Relaxed surfaces of MgZn4Se5 (P3m1)

Miller indices refer to the conventional cell with roughly a = 4.1 Å, c = 33.6 Å. A slab's termination, or an adsorbate's site, needn't be the most stable one. Unless it was free, the lattice is the bulk crystal's, which may come from another functional.

A (11-20) slab (12 Mg, 60 Se and 48 Zn atoms), relaxed in r2SCAN:
120
Lattice="6.9939 0 0 0 33.2067 0 0 0 24.4149" pbc="T T F"
Se 2.471 0.956 6.79
Se 2.489 7.743 6.789
Se 6.903 4.167 6.998
Se 6.88 30.597 7.023
Se 6.941 10.983 7.071
Se 2.418 14.259 7.081
Se 6.923 17.529 7.093
Se 2.398 20.816 7.094
Se 6.91 24.096 7.093
Se 2.393 27.367 7.087
Mg 0.363 6.596 7.379
Mg 0.336 33.034 7.388
Zn 1.962 3.123 7.594
Zn 1.996 9.906 7.618
Zn 0.39 13.216 7.72
Zn 1.963 16.492 7.728
Zn 0.37 19.769 7.732
Zn 1.947 23.055 7.732
Zn 0.357 26.337 7.729
Zn 1.926 29.603 7.708
Mg 3.51 6.868 8.946
Mg 3.497 0.128 8.96
Se 5.875 0.994 9.086
Zn 5.834 3.478 9.071
Se 3.465 4.257 9.149
Se 5.891 7.731 9.088
Zn 5.868 10.211 9.105
Zn 3.477 13.47 9.117
Zn 5.858 16.76 9.134
Zn 3.465 20.051 9.135
Zn 5.847 23.336 9.136
Zn 3.458 26.62 9.134
Zn 5.822 29.916 9.104
Se 3.51 10.985 9.189
Se 5.821 14.278 9.23
Se 3.516 17.57 9.233
Se 5.808 20.854 9.232
Se 3.503 24.139 9.232
Se 5.798 27.431 9.227
Se 3.47 30.731 9.198
Se 2.361 1 11.099
Se 2.376 7.721 11.097
Mg 6.974 0.114 11.218
Zn 2.316 3.458 11.211
Se 6.958 4.25 11.169
Mg 6.987 6.838 11.218
Zn 2.346 10.182 11.219
Se 0.004 10.984 11.185
Zn 6.992 13.456 11.248
Se 2.332 14.272 11.177
Zn 2.343 16.745 11.245
Se 0.012 17.565 11.185
Zn 6.981 20.037 11.248
Se 2.317 20.859 11.185
Zn 2.33 23.331 11.249
Se -0.001 24.153 11.184
Zn 6.972 26.627 11.246
Se 2.311 27.443 11.18
Zn 2.311 29.915 11.241
Se 6.965 30.729 11.168
Mg 3.477 0.114 13.197
Zn 5.813 3.458 13.204
Se 3.461 4.25 13.246
Mg 3.49 6.838 13.197
Zn 5.843 10.182 13.196
Se 3.501 10.984 13.23
Zn 3.495 13.456 13.167
Se 5.829 14.272 13.238
Zn 5.84 16.745 13.17
Se 3.509 17.565 13.23
Zn 3.484 20.037 13.167
Se 5.814 20.859 13.23
Zn 5.827 23.331 13.166
Se 3.496 24.153 13.231
Zn 3.475 26.627 13.168
Se 5.808 27.443 13.235
Zn 5.808 29.915 13.174
Se 3.468 30.729 13.247
Se 5.858 1 13.316
Se 5.873 7.721 13.317
Se 0.013 10.985 15.226
Se 2.324 14.278 15.185
Se 0.019 17.57 15.182
Se 2.311 20.854 15.183
Se 0.006 24.139 15.183
Se 2.301 27.431 15.188
Se 6.967 30.731 15.217
Se 2.379 0.994 15.329
Zn 2.337 3.478 15.344
Se 6.962 4.257 15.266
Se 2.394 7.731 15.327
Zn 2.371 10.211 15.31
Zn 6.974 13.47 15.298
Zn 2.361 16.76 15.281
Zn 6.962 20.051 15.28
Zn 2.35 23.336 15.279
Zn 6.955 26.62 15.281
Zn 2.325 29.916 15.311
Mg 0 0.128 15.455
Mg 0.013 6.868 15.469
Zn 3.887 13.216 16.695
Zn 5.46 16.492 16.686
Zn 3.867 19.769 16.683
Zn 5.444 23.055 16.683
Zn 3.854 26.337 16.686
Zn 5.423 29.603 16.707
Zn 5.459 3.123 16.821
Zn 5.493 9.906 16.796
Mg 3.86 6.596 17.036
Mg 3.833 33.034 17.027
Se 3.444 10.983 17.344
Se 5.915 14.259 17.334
Se 3.426 17.529 17.321
Se 5.895 20.816 17.321
Se 3.413 24.096 17.322
Se 5.89 27.367 17.328
Se 3.406 4.167 17.417
Se 3.383 30.597 17.391
Se 5.968 0.956 17.625
Se 5.986 7.743 17.626

A (10-10) slab (6 Mg, 30 Se and 24 Zn atoms), relaxed in r2SCAN with the first 20 atoms held:
60
Lattice="4.038 0 0 0 33.2067 0 0 0 22.4796" pbc="T T F"
Se 2.019 4.209 10.657
Mg 2.019 6.793 10.657
Se 2.019 11 10.657
Zn 2.019 13.46 10.657
Se 2.019 17.534 10.657
Zn 2.019 19.994 10.657
Se 2.019 24.068 10.657
Zn 2.019 26.528 10.657
Se 2.019 30.613 10.657
Mg 2.019 33.197 10.657
Se 0 0.936 11.823
Zn 0 3.386 11.823
Se 0 7.74 11.823
Zn 0 10.193 11.823
Se 0 14.267 11.823
Zn 0 16.727 11.823
Se 0 20.801 11.823
Zn 0 23.261 11.823
Se 0 27.334 11.823
Zn 0 29.79 11.823
Se 0 3.999 7.013
Se 0 30.422 7.008
Se 0 10.857 7.06
Se 0 17.403 7.053
Se 0 23.945 7.052
Mg 0 6.398 7.527
Mg 0 32.824 7.515
Zn 0 13.068 7.769
Zn 0 19.613 7.766
Zn 0 26.157 7.766
Se 2.019 0.887 8.239
Se 2.019 7.685 8.226
Zn 2.019 3.435 8.26
Zn 2.019 10.229 8.28
Se 2.019 14.267 8.324
Zn 2.019 16.799 8.28
Se 2.019 20.809 8.327
Zn 2.019 23.342 8.276
Se 2.019 27.346 8.336
Zn 2.019 29.885 8.259
Se 0 30.676 14.149
Se 0 4.226 14.156
Se 0 10.965 14.161
Zn 0 13.499 14.197
Se 0 17.533 14.155
Zn 0 20.065 14.2
Se 0 24.088 14.154
Zn 0 26.621 14.202
Mg 0 0.133 14.306
Mg 0 6.891 14.301
Zn 2.019 16.33 14.711
Zn 2.019 22.889 14.716
Zn 2.019 29.463 14.712
Zn 2.019 3.019 14.775
Zn 2.019 9.765 14.773
Se 2.019 14.118 15.417
Se 2.019 20.677 15.423
Se 2.019 27.251 15.418
Se 2.019 0.866 15.63
Se 2.019 7.612 15.629

A (11-21) slab (12 Mg, 60 Se and 48 Zn atoms), relaxed in r2SCAN with the first 44 atoms held:
120
Lattice="6.9939 0 0 3.497 33.268 0 0 0 26.2623" pbc="T T F"
Zn 6.994 13.19 10.992
Se 2.331 13.996 11.041
Zn 2.331 16.451 11.191
Se 6.994 17.256 11.239
Zn 6.994 19.712 11.389
Se 2.331 20.517 11.438
Zn 9.325 22.973 11.587
Se 6.994 23.779 11.636
Zn 6.994 26.234 11.785
Se 9.325 27.038 11.834
Zn 9.325 29.49 11.983
Se 6.994 30.312 12.033
Se 5.828 0.567 12.247
Mg 6.994 32.891 12.19
Zn 5.828 3.012 12.396
Se 3.497 3.834 12.446
Mg 3.497 6.412 12.603
Se 5.828 7.358 12.66
Zn 5.828 9.807 12.809
Se 3.497 10.612 12.858
Zn 3.497 13.067 13.007
Se 5.828 13.873 13.056
Zn 5.828 16.328 13.206
Se 3.497 17.134 13.255
Zn 3.497 19.589 13.404
Se 5.828 20.395 13.453
Zn 5.828 22.85 13.602
Se 3.497 23.656 13.651
Zn 3.497 26.111 13.801
Se 5.828 26.916 13.849
Zn 5.828 29.368 13.999
Se 3.497 30.189 14.049
Mg 3.497 32.768 14.205
Se 2.331 0.445 14.263
Zn 2.331 2.89 14.411
Se 6.994 3.711 14.461
Mg 6.994 6.29 14.618
Se 2.331 7.236 14.676
Zn 2.331 9.684 14.824
Se 6.994 10.49 14.873
Zn 6.994 12.945 15.023
Se 2.331 13.75 15.072
Zn 2.331 16.206 15.221
Se 6.994 17.011 15.27
Se 6.809 17.475 7.084
Se 2.356 20.693 7.332
Se 6.917 24.012 7.507
Se 9.407 27.28 7.718
Se 5.975 0.8 7.904
Zn 1.91 17.227 7.878
Zn 7.237 19.737 7.853
Se 6.893 30.501 7.872
Zn 8.943 22.938 8.082
Se 3.412 3.991 8.273
Se 5.979 7.576 8.322
Zn 7.367 26.224 8.279
Mg 7.318 32.927 8.383
Zn 8.941 29.485 8.48
Zn 5.473 2.935 8.807
Mg 3.84 6.404 8.796
Se 3.45 10.816 8.75
Se 5.986 13.986 8.896
Zn 5.5 9.706 9.233
Zn 5.959 16.339 9.191
Se 3.65 17.404 9.32
Zn 3.461 19.924 9.368
Zn 3.923 12.997 9.518
Se 5.786 20.696 9.462
Zn 5.866 23.191 9.532
Se 3.504 23.915 9.633
Zn 3.458 26.415 9.726
Se 5.809 27.189 9.846
Zn 5.851 29.695 9.916
Se 3.493 30.493 10.04
Mg 10.469 33.132 10.046
Se 2.372 0.693 10.159
Zn 2.364 3.189 10.322
Se 6.982 3.966 10.418
Mg 6.967 6.608 10.466
Se 2.372 7.448 10.551
Zn 2.388 9.924 10.759
Se 7.021 10.706 10.843
Se 2.319 20.296 15.427
Zn 6.974 19.468 15.483
Se 7.008 23.564 15.628
Zn 9.349 22.752 15.67
Se 9.309 26.84 15.828
Zn 6.97 26.031 15.868
Se 6.985 30.138 16.041
Zn 9.34 29.324 16.082
Se 5.867 0.323 16.344
Mg 6.971 32.755 16.372
Zn 5.849 2.823 16.501
Se 3.478 3.607 16.48
Mg 3.462 6.246 16.788
Se 5.86 7.072 16.758
Zn 5.459 15.854 16.764
Zn 3.903 19.113 16.85
Zn 5.838 9.577 16.897
Se 3.482 10.333 16.872
Se 5.796 13.532 17.071
Zn 5.449 22.401 17.07
Zn 3.385 12.834 17.236
Se 3.401 16.873 17.323
Zn 3.87 25.675 17.266
Zn 5.439 28.942 17.472
Se 5.919 20.142 17.555
Se 3.414 23.402 17.751
Se 5.909 26.666 17.95
Zn 1.968 2.395 17.963
Mg 3.815 32.359 17.997
Se 3.395 29.888 18.197
Mg 7.311 5.849 18.412
Zn 1.958 9.165 18.368
Se 2.473 0.166 18.601
Se 6.901 3.376 18.618
Zn 7.536 12.457 18.598
Se 2.464 6.93 19.017
Se 6.9 10.192 18.971
Se 2.384 13.666 19.167

A (10-11) slab (6 Mg, 30 Se and 24 Zn atoms), relaxed in r2SCAN with the first 24 atoms held:
60
Lattice="4.038 0 0 2.019 33.3903 0 0 0 25.5557" pbc="T T F"
Zn 2.019 29.504 10.728
Se 2.019 10.573 11.078
Se 4.038 0.443 11.184
Zn 2.019 13.019 11.336
Zn 4.038 2.879 11.44
Se 2.019 17.071 11.763
Se 4.038 7.209 11.896
Zn 2.019 19.518 12.02
Zn 4.038 9.649 12.153
Se 2.019 23.569 12.447
Se 4.038 13.7 12.58
Zn 2.019 26.016 12.705
Zn 4.038 16.146 12.837
Se 2.019 30.079 13.133
Se 4.038 20.198 13.264
Mg 2.019 32.648 13.403
Zn 4.038 22.645 13.522
Se 4.038 3.453 13.845
Se 4.038 26.695 13.948
Mg 4.038 6.023 14.115
Zn 4.038 29.138 14.206
Se 4.038 10.207 14.556
Se 2.019 0.077 14.661
Zn 4.038 12.653 14.814
Se 4.038 10.548 7.555
Se 4.038 17.234 8.182
Se 2.019 7.103 8.283
Zn 4.038 12.714 8.463
Mg 4.038 5.569 8.682
Zn 2.019 9.779 8.673
Se 4.038 23.768 8.843
Se 2.019 13.936 9.044
Zn 4.038 19.367 9.114
Zn 2.019 16.497 9.332
Se 4.038 30.258 9.544
Se 2.019 20.524 9.767
Zn 4.038 25.892 9.777
Zn 2.019 23.051 10.013
Se 2.019 3.883 10.091
Mg 4.038 32.561 10.363
Se 2.019 27.021 10.454
Mg 2.019 6.407 10.774
Zn 2.019 2.527 14.993
Zn 2.019 8.923 14.995
Se 4.038 16.704 15.239
Se 2.019 6.68 15.497
Zn 4.038 19.216 15.558
Zn 2.019 15.443 15.659
Se 4.038 23.228 15.922
Se 2.019 13.167 16.095
Zn 4.038 25.75 16.257
Zn 2.019 21.978 16.36
Se 4.038 29.782 16.59
Se 2.019 19.702 16.831
Zn 2.019 28.53 17.038
Mg 4.038 32.458 17.087
Se 2.019 3.095 17.313
Se 2.019 26.248 17.517
Zn 4.038 1.815 17.741
Se 2.019 32.963 18.46
